Relaxed surfaces of La6Cu7Sb8 (R3)

Miller indices refer to the conventional cell with roughly a = 14.1 Å, c = 8.7 Å. A slab's termination, or an adsorbate's site, needn't be the most stable one. Unless it was free, the lattice is the bulk crystal's, which may come from another functional.

A (13-41) slab (28 Cu, 24 La and 32 Sb atoms), relaxed in r2SCAN with the first 34 atoms held:
84
Lattice="9.9806 0 0 -4.8898 15.7565 0 0 0 28.1079" pbc="T T F"
La 5.009 9.044 12.012
Sb 0.712 14.978 12.154
Sb -0.782 4.305 12.308
La 2.489 5.276 12.293
Cu 1.237 2.468 12.376
Sb -3.293 12.199 12.351
La 6.314 2.504 12.558
Sb 9.135 0.538 12.711
Sb 1.736 8.488 12.705
Sb 5.753 5.787 12.843
La -0.119 11.364 12.886
La -2.533 15.385 13.019
Cu 2.122 13.182 13.056
Cu -2.567 9.909 13.685
Cu 4.873 13.831 13.707
Sb 3.496 11.434 13.935
La -1.129 7.195 13.966
Cu 3.715 7.233 14.142
Sb 3.205 2.629 14.35
Cu 4.951 0.508 14.427
Cu 7.465 4.541 14.568
La -0.032 2.754 15.173
Sb 5.652 8.688 15.314
Sb 1.647 5.909 15.512
Cu 1.287 11.934 15.537
Sb -0.732 13.772 15.469
La 2.539 14.743 15.454
La -3.617 11.971 15.719
Sb 6.676 2.198 15.866
Sb -0.795 10.005 15.872
La 4.821 5.075 16.047
Sb -4.177 15.254 16.004
Cu 7.063 6.892 16.217
La 2.407 9.095 16.18
Sb 3.381 15.301 8.137
Cu 8.559 4.003 8.286
Cu 4.971 13.153 8.314
Cu 2.587 1.284 8.701
Sb 0.571 5.54 8.774
La 0.303 15.356 8.927
Sb 4.277 10.605 9.014
Sb 6.525 2.682 9.152
Cu 2.458 3.916 9.217
La -2.465 11.433 9.278
Sb -3.033 14.629 9.289
La 1.56 8.676 9.382
Sb 4.237 6.761 9.468
Cu 6.044 8.679 9.459
La -0.042 1.9 9.746
Sb 0.753 12.049 9.691
La 7.343 5.866 10.047
Cu 4.824 4.374 10.433
Cu 7.45 0.502 10.561
La 3.901 13.485 10.782
Sb 3.362 2.254 10.896
Sb -1.683 8.827 11.033
Cu -1.2 13.499 10.954
Cu 0.063 6.72 11.204
Cu 2.536 10.843 11.336
Cu 2.386 3.605 16.907
Cu -0.084 7.564 16.884
La 3.701 0.861 17.166
Cu 8.741 0.904 17.295
Sb -1.495 5.342 17.424
Sb 3.253 12.078 17.395
Cu 4.985 9.982 17.554
Cu -2.444 13.894 17.679
La -2.432 8.672 18.445
Sb 0.581 2.464 18.548
La 0.053 12.285 18.476
Cu 6.114 5.686 18.564
Sb 4.39 7.585 18.761
Sb 1.82 15.466 18.801
La 1.603 5.803 18.857
La 7.326 2.838 18.985
Sb 4.201 3.751 19.148
Sb -3.414 11.634 19.054
Sb 0.684 8.938 19.206
La 5.017 14.53 19.183
Cu 2.286 1.182 19.796
Cu 4.752 1.16 19.763
Cu 2.462 13.148 19.993
La 3.487 10.357 20.075
Sb -1.653 14.675 20.109

A (13-41) slab (28 Cu, 24 La and 32 Sb atoms), relaxed in r2SCAN with the first 34 atoms held:
84
Lattice="9.9806 0 0 -4.8898 15.7565 0 0 0 28.0752" pbc="T T F"
La 0.069 15.334 11.804
Sb 0.662 5.511 11.945
Sb 6.638 2.732 12.142
Sb 4.259 10.595 12.1
La -2.451 11.566 12.084
Cu 6.277 8.757 12.168
La 1.373 8.794 12.349
Sb 4.195 6.828 12.503
Sb -3.204 14.778 12.497
Sb 0.813 12.077 12.635
La -0.17 1.898 12.678
Cu 2.072 3.715 12.848
La 7.397 5.918 12.811
Cu 7.364 0.442 13.477
Cu 4.823 4.364 13.499
Sb 3.445 1.967 13.726
La 3.911 13.484 13.758
Cu -1.225 13.522 13.933
Sb -1.735 8.919 14.142
Cu 0.011 6.798 14.219
Cu 2.525 10.831 14.359
La 5.009 9.044 14.965
Sb 0.712 14.978 15.106
La 2.489 5.276 15.245
Cu 1.237 2.468 15.329
Sb -0.782 4.305 15.261
Sb -3.293 12.199 15.303
La 6.314 2.504 15.51
Sb 9.135 0.538 15.664
Sb 1.736 8.488 15.658
Sb 5.753 5.787 15.796
La -0.119 11.364 15.839
Cu 2.122 13.182 16.009
La -2.533 15.385 15.972
Sb 3.358 5.875 7.947
Cu 4.845 3.634 8.076
La 0.277 5.95 8.733
Cu 7.545 7.294 8.704
Sb 5.543 11.866 8.713
Sb 4.236 1.118 8.813
La 7.505 1.908 9.068
Sb 6.864 4.995 9.083
Sb 1.653 8.98 9.054
Cu -2.177 10.889 9.164
Sb -0.617 13.069 9.222
La -3.328 14.905 9.159
Cu 1.158 14.965 9.263
La 4.892 8.515 9.422
Sb 0.72 2.569 9.49
La 2.519 12.066 9.735
Cu 2.568 6.803 10.372
Cu 0.006 10.703 10.351
Sb -1.656 8.689 10.545
La 3.859 4.03 10.569
Cu -1.232 4.006 10.75
Sb 3.351 15.097 10.883
Cu 2.487 1.369 11.124
Cu 5.116 13.057 11.069
Cu -2.562 9.903 16.687
Cu 4.945 13.868 16.7
La -1.247 7.161 16.948
Cu 3.793 7.202 17.085
Sb 3.246 2.613 17.207
Sb 3.519 11.652 17.268
Cu 4.927 0.513 17.381
Cu 7.488 4.436 17.475
La 0.126 3.013 18.204
La 2.511 14.852 18.184
Sb 5.615 8.751 18.343
Cu 1.108 11.969 18.387
Sb 1.797 6.013 18.609
Sb -0.63 13.885 18.582
La -3.389 12.066 18.659
La 2.374 9.143 18.78
Sb 6.501 2.175 18.923
Sb -0.776 10.032 18.94
La 4.997 5.118 18.994
Sb -4.294 15.272 19.19
Cu -0.165 7.445 19.552
Cu 7.377 7.545 19.597
Cu 8.619 1.043 19.812
La 3.442 0.932 19.936
Cu 2.511 3.725 19.883
Sb 8.27 5.238 19.908

A (10-10) slab (21 Cu, 18 La and 24 Sb atoms), relaxed in r2SCAN with the first 21 atoms held:
63
Lattice="8.5998 0 0 0 14.1502 0 0 0 27.0577" pbc="T T F"
La 0.72 2.843 11.905
La 5.042 11.359 11.921
Cu 0.741 0 12.429
Sb 3.131 0 12.429
Sb 6.885 0 12.429
Cu 6.406 2.609 12.887
Cu 2.085 11.621 12.881
Sb 0.957 6.003 13.099
Sb 5.29 8.165 13.089
Sb 3.823 3.493 13.208
Sb 8.157 10.64 13.197
Cu 3.539 6.167 14.025
Cu 7.818 7.948 14.097
La 6.453 5.2 14.313
Cu 2.085 1.656 14.393
La 2.175 8.91 14.35
Cu 6.406 12.449 14.459
La 5.042 0.956 15.099
Sb 8.157 2.421 15.085
Sb 3.823 11.729 15.064
La 0.72 13.182 15.153
La 7.938 4.32 8.069
Cu 3.345 6.04 8.056
La 3.677 9.644 8.08
Sb 1.093 7.103 8.243
Sb 5.68 7.062 8.32
Sb 7.986 1.096 8.97
Cu 0.569 9.552 9.019
Sb 6.708 10.589 9.045
Sb 3.695 13.04 8.996
Sb 2.434 3.59 9.059
Cu 4.956 4.552 9.053
Cu 1.984 0.958 9.46
Cu 6.318 13.169 9.524
La 0.658 12.381 10.22
La 4.958 1.7 10.309
Cu 0.76 5.384 10.386
Cu 5.088 8.773 10.42
Sb 6.677 4.601 11.039
La 3.551 6.233 11.017
La 7.864 7.919 10.97
Sb 2.399 9.552 11.051
La 2.165 4.262 16.038
La 6.459 9.97 16.007
Sb 0.211 7.028 16.461
Sb 3.972 7.041 16.482
Cu 6.423 7.128 16.467
Cu 7.788 4.596 17.006
Cu 3.526 9.636 16.993
Sb 2.459 0.978 17.411
Sb 6.748 13.178 17.41
Sb 5.319 3.555 17.545
Sb 1.003 10.579 17.61
Cu 5.045 1.001 17.964
Cu 0.743 13.146 17.982
La 8.098 1.948 18.294
Cu 7.779 8.738 18.341
La 3.793 12.21 18.299
Cu 3.537 5.27 18.54
La 2.128 7.783 19.039
Sb 0.929 4.742 19.203
La 6.34 6.306 19.174
Sb 5.253 9.395 19.17

A (3-1-21) slab (21 Cu, 18 La and 24 Sb atoms), relaxed in r2SCAN with the first 23 atoms held:
63
Lattice="8.6579 0 0 0.0579 14.079 0 0 0 27.3099" pbc="T T F"
Sb 1.986 2.218 11.334
La 3.598 9.669 11.898
La 7.769 4.497 12.178
Sb 1.528 7.118 12.546
Sb 5.855 7.184 12.591
Cu 2.066 4.472 12.95
Sb 3.287 13.234 13.114
Sb 7.651 1.215 13.157
Cu 6.398 9.864 13.157
Sb 4.702 3.624 13.317
Sb 0.477 10.669 13.345
Cu 4.986 0.983 14.02
Cu 0.78 13.369 14.086
Cu 4.1 11.231 14.279
Cu 6.408 5.43 14.633
Cu 2.264 9.004 14.563
La 2.14 1.916 14.737
La 6.663 12.514 14.652
La 8.044 8.007 15.047
La 3.483 6.181 15.092
Sb 0.403 4.725 15.26
Sb 4.891 9.281 15.412
La 6.446 2.654 15.976
La 0.654 2.314 8.066
La 4.984 11.561 8.227
Sb 2.963 0.11 8.504
Sb 7.296 14.043 8.478
Sb 0.675 6.195 8.797
Sb 5.055 8.259 9.032
Cu 3.685 2.656 9.226
Sb 6.249 3.599 9.198
Sb 1.883 10.656 9.169
Cu 8.044 11.586 9.166
Cu 6.749 6.182 9.364
Cu 2.399 8.115 9.365
Cu 1.359 4.267 10.168
Cu 7.92 1.896 10.542
La 3.909 5.593 10.548
La 8.049 8.774 10.599
Cu 3.515 12.43 10.553
La 5.119 0.902 10.953
La 0.658 13.221 11.031
Sb 6.219 11.681 11.235
La 1.944 11.484 16.43
Sb 0.065 0.14 16.538
Sb 4.382 0.04 16.591
Cu 4.965 11.533 17.025
Cu 0.569 2.663 17.2
Sb 6.113 6.215 17.36
Sb 1.848 8.12 17.509
Sb 7.556 10.588 17.607
Sb 3.195 3.59 17.739
Cu 3.527 6.133 18.022
Cu 7.901 8.08 17.979
Cu 5.026 1.824 18.435
La 0.406 5.249 18.45
La 4.807 9.027 18.605
Cu 5.778 4.104 18.676
La 2.056 0.63 19.034
La 6.699 13.313 18.955
Cu 0.786 12.167 19.248
Sb 7.577 2.422 19.369
Sb 3.586 11.847 19.39

A (02-21) slab (21 Cu, 18 La and 24 Sb atoms), relaxed in r2SCAN with the first 27 atoms held:
63
Lattice="9.9806 0 0 0.0502 9.9804 0 0 0 30.4642" pbc="T T F"
Sb 6.726 8.35 12.184
Sb 8.436 1.553 12.417
Cu 2.373 0.027 12.664
La 7.48 5.172 12.81
Sb 4.209 4.256 13.132
Sb 0.763 5.832 13.171
Cu 6.227 2.535 13.779
La 3.861 7.522 13.79
La 1.323 2.627 13.939
Cu 8.705 7.614 13.944
Sb 0.662 9.366 14.596
Sb 4.145 0.811 14.708
Cu 2.474 5.196 15.201
La 7.347 0.045 15.288
Sb 8.195 3.314 15.6
Sb 6.638 6.792 15.663
Cu 2.072 7.948 16.021
Cu 9.942 1.326 16.344
La 4.958 3.692 16.341
La 9.811 6.171 16.435
Cu 4.823 8.77 16.432
Sb 1.686 3.385 17.175
Sb 3.445 6.568 17.408
Cu 7.364 5.042 17.654
La 2.439 0.208 17.8
Sb 9.199 9.272 18.122
Sb 5.703 0.867 18.161
La 2.521 0.018 8.056
Sb 5.755 0.799 8.217
Sb 9.303 9.25 8.184
La 8.659 2.479 8.791
La 6.581 7.556 8.981
Cu 3.863 2.473 9.12
Cu 1.145 7.513 9.057
Sb 5.605 4.405 9.483
Sb 9.32 5.677 9.587
Cu 7.485 0.168 10.227
La 2.453 5 10.418
Sb 1.651 1.829 10.538
Sb 3.297 8.168 10.492
Cu 6.973 2.936 11.01
Cu 5.071 6.289 11.321
Cu 9.787 3.731 11.392
La 0.06 8.687 11.411
La 4.8 1.086 11.488
La 8.704 2.552 18.829
Cu 1.201 7.571 18.8
La 6.304 7.612 18.928
Cu 3.732 2.588 18.963
Sb 5.595 4.348 19.658
Sb 9.183 5.84 19.759
La 2.378 5.056 20.005
Cu 7.45 0.119 20.101
Sb 1.725 2.031 20.748
Sb 3.166 8.075 20.685
Cu 9.785 3.683 21.23
Cu 5.185 6.459 21.211
Cu 7.385 3.847 21.284
La 9.79 8.834 21.342
La 5.113 1.204 21.417
Cu 2.422 0.045 21.975
Sb 6.705 8.402 22.099
Sb 8.253 1.68 22.203

A (4-3-11) slab (28 Cu, 24 La and 32 Sb atoms), relaxed in r2SCAN with the first 39 atoms held:
84
Lattice="9.9806 0 0 -4.8898 15.7565 0 0 0 29.452" pbc="T T F"
Cu 2.575 9.862 12.149
Sb 0.864 11.989 12.121
Cu 6.277 0.916 12.339
La 1.373 0.792 12.476
Cu -0.117 3.516 12.769
Sb 5.702 5.447 12.762
Cu 7.464 7.483 12.769
La -0.069 8.993 13.461
La 2.457 4.995 13.605
Sb 3.356 15.185 13.646
Sb 4.259 2.067 13.772
Sb 6.738 9.921 13.81
La 3.962 11.928 13.92
Sb 3.546 8.193 14.142
Cu -1.175 11.809 14.055
Sb -0.745 5.786 14.152
Sb -3.154 13.711 14.205
La 0.119 14.599 14.238
La 7.53 2.659 14.543
Cu 2.173 9.941 15.02
Cu 5.052 4.391 15.151
Cu 2.525 0.395 15.31
Sb 0.813 2.522 15.281
Cu 1.337 7.206 15.499
La 6.414 7.082 15.637
Cu 4.923 9.806 15.93
Sb 0.762 11.737 15.923
Cu 2.524 13.773 15.93
La 4.971 15.282 16.621
Sb 3.306 5.719 16.807
La -2.483 11.285 16.766
Sb -0.681 8.357 16.933
Sb 6.688 0.454 16.971
La 3.911 2.461 17.081
Cu 8.755 2.343 17.216
Sb 4.296 12.075 17.312
Sb -1.394 14.483 17.303
Sb 6.776 4.244 17.366
La 0.069 5.132 17.398
Sb -1.317 11.526 7.773
Cu -3.052 13.106 8.528
Cu 0.095 7.872 9.225
Cu -0.528 13.494 9.164
Cu 6.521 10.68 9.254
La 1.2 10.513 9.413
Sb -4.281 14.96 9.621
Cu 2.322 1.174 9.892
Sb -1.861 8.894 10.412
Sb 1.761 3.68 10.506
Sb 4.273 11.51 10.517
La 2.559 14.433 10.516
La 4.902 2.842 10.666
La -0.818 5.663 10.768
Sb 8.384 1.938 10.902
Sb 1.987 7.546 10.877
Sb -0.594 15.425 10.851
Cu 3.61 5.538 11.024
La 5.102 8.444 11.305
La -2.335 12.287 11.29
Cu 7.371 3.841 11.953
Cu 5.133 13.847 11.974
La 2.621 8.927 17.685
Cu 2.085 0.462 18.286
Cu 7.62 6.609 18.43
Cu 0.11 10.654 18.371
Sb 5.893 8.631 18.694
Cu -3.56 13.48 18.67
La 1.436 13.327 18.775
Cu 4.886 0.297 19.062
Sb 0.613 2.291 19.128
Cu 2.402 4.171 19.265
La 4.91 5.627 19.639
La 7.481 1.616 19.96
Sb -1.695 11.934 19.971
Sb 1.787 6.59 20.179
Cu 3.599 8.485 20.214
La -0.863 8.556 20.181
La 5.083 11.327 20.329
Sb 4.489 14.514 20.266
Sb 4.205 2.507 20.405
Sb 1.848 10.454 20.624
La -2.199 15.224 20.867
Cu 2.557 12.98 21.233
Sb 0.924 15.071 21.47

A (12-32) slab (28 Cu, 24 La and 32 Sb atoms), relaxed in r2SCAN with the first 33 atoms held:
84
Lattice="9.9806 0 0 4.94 15.8044 0 0 0 27.9336" pbc="T T F"
La 2.357 4.422 11.92
La 4.958 0.255 11.954
Sb 6.587 10.076 11.952
Sb 10.693 7.407 12.062
Sb 13.135 15.235 12.075
Cu 11.167 13.261 12.229
La 6.263 13.443 12.194
Sb 5.602 3.555 12.323
Sb 1.686 0.946 12.513
La 7.429 6.854 12.572
Sb 13.376 11.657 12.723
La 9.761 10.608 12.788
Cu 12.405 9.126 13.316
Cu 9.763 5.104 13.476
Sb 4.158 6.866 13.543
La 8.801 2.201 13.811
Cu 3.664 2.377 13.774
Cu 7.012 4.451 14.123
Cu 7.313 11.401 14.247
Sb 9.085 13.588 14.16
Cu 4.901 15.304 14.197
Sb 1.597 3.741 15.103
La 4.908 9.725 15.105
La 12.287 13.892 15.071
Sb 5.703 1.073 15.214
Sb 8.145 8.901 15.226
La 11.254 7.108 15.345
Cu 6.177 6.926 15.38
Sb 5.552 13.025 15.474
La 2.439 0.52 15.723
Sb 11.616 10.415 15.664
La 4.77 4.274 15.939
Sb 8.385 5.322 15.874
Sb 3.991 10.56 8.019
Cu 7.316 15.585 8.082
Cu 2.624 8.268 8.199
Sb 6.864 0.87 8.725
Cu 10.084 11.902 8.729
Sb 3.185 5.767 8.838
La 7.175 10.697 8.807
Sb 5.784 13.721 8.919
Sb 3.155 1.991 8.995
La 9.894 6.498 9.047
La 5.914 3.843 9.052
Sb 10.53 9.562 9.094
La 12.514 13.631 9.241
Cu 1.396 3.839 9.349
Sb 6.699 7.229 9.361
La 9.977 1.059 9.703
Cu 4.622 11.531 10.361
Cu 7.498 15.409 10.414
Sb 9.153 13.326 10.452
Cu 11.991 11.085 10.605
La 3.821 8.607 10.69
Cu 8.587 8.685 10.657
Sb 9.102 4.02 10.948
Cu 4.922 5.88 11.012
Cu 7.382 1.925 11.096
Cu 7.341 2.741 16.567
Cu 9.686 14.55 16.569
Sb 9.091 0.583 16.796
Cu 13.501 11.811 16.919
La 8.774 11.713 16.962
Sb 4.09 7.196 17.178
Cu 7.227 14.053 17.31
Cu 2.329 5.077 17.369
Cu 9.861 8.949 17.36
La 9.951 3.444 17.982
Sb 11.516 13.249 18.234
La 7.214 7.78 18.283
Cu 1.297 0.578 18.393
La 5.715 0.701 18.493
Sb 3.02 2.621 18.542
Sb 5.414 10.663 18.484
Sb 10.775 6.725 18.837
La 4.681 13.792 18.774
La 12.211 9.781 18.918
Sb 6.69 3.939 19.031
Cu 7.364 12.138 19.407
Cu 8.645 5.481 19.514
Cu 4.726 8.305 19.72
Sb 9.073 10.045 19.728
Sb 7.804 14.734 19.657
La 3.871 5.454 19.864

A (40-41) slab (28 Cu, 24 La and 32 Sb atoms), relaxed in r2SCAN with the first 31 atoms held:
84
Lattice="14.0791 0 0 6.9683 12.2337 0 0 0 27.0672" pbc="T T F"
Sb 6.942 2.795 11.737
Sb 12.904 4.7 11.664
La 4.466 0.427 11.839
Sb 18.893 10.981 11.835
Cu 5.102 8.223 11.91
Cu 14.822 6.647 11.961
La 7.919 9.559 11.998
Cu 4.26 3.486 12.093
La 12.19 8.191 12.106
Sb 10.507 1.963 12.801
Sb 0.903 0.525 13.095
Sb 13.995 10.934 13.137
Sb 9.388 6.717 13.182
La 6.111 5.674 13.324
Cu 16.638 11.587 13.334
Cu 13.147 2.476 13.365
La 15.688 4.224 13.418
Cu 8.694 4.004 13.475
La 16.625 8.544 13.592
Cu 2.902 1.687 13.919
Sb 10.448 10.196 14.245
Sb 5.829 8.771 14.55
Sb 13.946 6.866 14.623
Sb 4.849 2.819 14.721
La 11.47 4.498 14.725
Cu 5.137 0.06 14.796
Cu 7.746 10.718 14.846
La 7.955 1.396 14.884
La 12.225 0.028 14.992
Cu 11.264 7.557 14.979
Sb 17.511 6.034 15.687
La 2.968 0.176 8.03
Sb 10.493 1.751 8.336
Cu 8.04 4.959 8.323
Cu 11.538 4.037 8.414
Sb 6.028 0.759 8.612
Cu 8.038 2.57 8.636
Sb 11.569 6.574 8.705
Sb 6.941 11.203 8.729
La 18.953 8.817 9.06
La 14.578 5.609 9.225
La 5.381 3.984 9.328
Cu 18.426 11.794 9.343
Sb 10.446 10.075 9.942
Sb 14.865 8.728 10.033
Cu 12.994 10.648 9.957
Sb 2.374 2.629 10.127
Sb 7.067 6.822 10.114
Cu 9.615 7.581 10.097
La 8.613 0.198 10.522
La 13.119 1.666 10.475
Cu 8.639 12.186 10.591
La 9.711 4.488 10.653
Cu 16.947 9.834 10.851
Sb 17.502 6.14 11.199
Sb 14.106 2.758 15.944
Sb 8.029 4.682 15.973
Sb 16.424 10.729 15.977
Cu 2.603 3.436 16.246
Cu 6.045 6.541 16.281
La 8.666 8.16 16.305
La 13.089 9.743 16.334
Cu 15.751 8.11 16.355
La 2.555 0.276 16.54
Sb 10.517 1.965 17.507
Cu 8 2.52 17.501
Cu 12.188 3.936 17.487
Sb 11.496 6.477 17.53
Sb 6.838 10.865 17.458
Sb 6.034 0.677 17.577
La 14.777 5.617 17.676
La 18.487 8.665 17.725
La 5.243 3.982 17.81
Cu 18.341 11.648 17.793
Cu 9.051 5.875 18.117
Sb 10.59 10.074 18.716
La 13.481 1.414 18.784
Cu 12.647 8.415 18.826
Sb 2.409 2.775 18.886
Sb 6.729 6.73 18.935
Sb 15.245 8.559 18.931
La 15.67 11.775 18.891
Cu 3.826 0.491 19.041
Cu 8.873 8.206 19.156
